Relaxed crystal structures

Th2Hg (I4/mcm), relaxed in PBE:
{"group": "I4/mcm", "cell": {"a": 7.789, "c": 5.892}, "sites": [["Th", "8h", 0.154, 0.654, 0], ["Hg", "4a", 0, 0, 0.25]]}

Th2Ge (I4/mcm), relaxed in PBE:
{"group": "I4/mcm", "cell": {"a": 7.42, "c": 6.077}, "sites": [["Th", "8h", 0.1638, 0.6638, 0], ["Ge", "4a", 0, 0, 0.25]]}

Sc2Co (I4/mcm), relaxed in PBE:
{"group": "I4/mcm", "cell": {"a": 6.299, "c": 5.634}, "sites": [["Sc", "8h", 0.1781, 0.6781, 0], ["Co", "4a", 0, 0, 0.25]]}

Sc (P63/mmc), no spin, relaxed in PBE:
{"group": "P6_3/mmc", "cell": {"a": 3.32, "c": 5.162}, "sites": [["Sc", "2c", "1/3", "2/3", 0.25]]}

Y2Rh (I4/mcm), relaxed in PBE:
{"group": "I4/mcm", "cell": {"a": 6.888, "c": 6.261}, "sites": [["Y", "8h", 0.1791, 0.6791, 0], ["Rh", "4a", 0, 0, 0.25]]}

Na2Au (I4/mcm), relaxed in PBE:
{"group": "I4/mcm", "cell": {"a": 7.399, "c": 5.658}, "sites": [["Na", "8h", 0.1722, 0.6722, 0], ["Au", "4a", 0, 0, 0.25]]}

Ca2Ir (I4/mcm), relaxed in PBE:
{"group": "I4/mcm", "cell": {"a": 7.04, "c": 6.171}, "sites": [["Ca", "8h", 0.1845, 0.6845, 0], ["Ir", "4a", 0, 0, 0.25]]}

Ba2Ir (I4/mcm), relaxed in PBE:
{"group": "I4/mcm", "cell": {"a": 7.646, "c": 7.11}, "sites": [["Ba", "8h", 0.1963, 0.6963, 0], ["Ir", "4a", 0, 0, 0.25]]}

La2Rh (I4/mcm), relaxed in PBE:
{"group": "I4/mcm", "cell": {"a": 7.181, "c": 6.591}, "sites": [["La", "8h", 0.1865, 0.6865, 0], ["Rh", "4a", 0, 0, 0.25]]}

Y2Os (I4/mcm), relaxed in PBE:
{"group": "I4/mcm", "cell": {"a": 6.824, "c": 6.331}, "sites": [["Y", "8h", 0.1828, 0.6828, 0], ["Os", "4a", 0, 0, 0.25]]}

Y2Ru (I4/mcm), relaxed in PBE:
{"group": "I4/mcm", "cell": {"a": 6.799, "c": 6.366}, "sites": [["Y", "8h", 0.1827, 0.6827, 0], ["Ru", "4a", 0, 0, 0.25]]}

Zr2Fe (I4/mcm), relaxed in PBE:
{"group": "I4/mcm", "cell": {"a": 6.255, "c": 5.732}, "sites": [["Zr", "8h", 0.1795, 0.6795, 0], ["Fe", "4a", 0, 0, 0.25]]}

Y2Tc (I4/mcm), relaxed in PBE:
{"group": "I4/mcm", "cell": {"a": 7.102, "c": 5.911}, "sites": [["Y", "8h", 0.1741, 0.6741, 0], ["Tc", "4a", 0, 0, 0.25]]}

Y2Fe (I4/mcm), relaxed in PBE:
{"group": "I4/mcm", "cell": {"a": 6.927, "c": 6.004}, "sites": [["Y", "8h", 0.1784, 0.6784, 0], ["Fe", "4a", 0, 0, 0.25]]}

Sc2Ru (I4/mcm), no spin, relaxed in PBE:
{"group": "I4/mcm", "cell": {"a": 6.343, "c": 5.963}, "sites": [["Sc", "8h", 0.1803, 0.6803, 0], ["Ru", "4a", 0, 0, 0.25]]}

Ac2Ru (I4/mcm), relaxed in PBE:
{"group": "I4/mcm", "cell": {"a": 7.392, "c": 6.921}, "sites": [["Ac", "8h", 0.1893, 0.6893, 0], ["Ru", "4a", 0, 0, 0.25]]}

Lu2Ru (I4/mcm), no spin, relaxed in PBE:
{"group": "I4/mcm", "cell": {"a": 6.63, "c": 6.217}, "sites": [["Lu", "8h", 0.1807, 0.6807, 0], ["Ru", "4a", 0, 0, 0.25]]}

Lu2Ru (I4/mcm), relaxed in PBE:
{"group": "I4/mcm", "cell": {"a": 6.629, "c": 6.219}, "sites": [["Lu", "8h", 0.1807, 0.6807, 0], ["Ru", "4a", 0, 0, 0.25]]}
